NiPd3Pt4Bi8 (P-3m1)

This crystal was built from NiPtBi2 (P-3m1; itself a constructed crystal) by replacing 75% of the Ni by Pd in an ordered pattern.

r2SCAN: meta-GGA DFT (VASP), gave the structure
PBEsol: plane-wave DFT (VASP), relaxed for itself
PET-OMat-S: machine-learned potential, relaxed for itself

Computing times, on virtual CPUs of a shared Intel Xeon server
Method | k-points | One run
r2SCAN (VASP) | 6×4×4 | 3.9 min on 16 CPUs
PBEsol (VASP) | 6×4×4 | 3.5 min on 6 CPUs
PET-OMat-S | n/a | under 1 s on 1 CPU
One run is the wall time to compute the 16-atom cell from scratch, at fixed geometry with those k-points, plus any analysis of its bands, orbitals and charges, which differs between methods.

The properties listed below are for a state with no moment on Ni. The density of states is a broadened average over interpolated bands, and can be 20% or more from the value at the Fermi level itself.

The crystal is trigonal (P-3m1). Its primitive cell in extended XYZ format, in Å:
16
Lattice="0 0 5.5645 8.6417 0 0 -4.3208 7.4839 0" pbc="T T T"
Pd 0 0 0
Pd 4.321 0 0
Pd 2.16 3.742 0
Ni -2.16 3.742 0
Pt 0 0 2.782
Pt -2.16 3.742 2.782
Pt 4.321 0 2.782
Pt 2.16 3.742 2.782
Bi -0.041 2.518 1.376
Bi -2.16 6.189 1.376
Bi 4.362 2.518 1.376
Bi 2.16 6.237 1.442
Bi 2.16 1.247 4.122
Bi -0.041 4.966 4.189
Bi 6.481 1.295 4.189
Bi 4.362 4.966 4.189

At 0 K, PET-OMat-S finds no imaginary vibration in a supercell of 32 atoms. Its r2SCAN energy of mixing from NiPtBi2 and PdPtBi2 in the P-3m1 structure is +7 meV/atom.

Property | r2SCAN | PBEsol | PET-OMat-S
Formation energy (eV/atom) | −0.248 | −0.259 | −0.240
Volume per atom (Å³) | 22.49 | 21.99 | 23.03
Bulk modulus (GPa) | n/a | n/a | 92
Density of states within 0.4 eV of E_F (states/eV per atom) | 0.48 | 0.50 | n/a

It has no band gap in r2SCAN.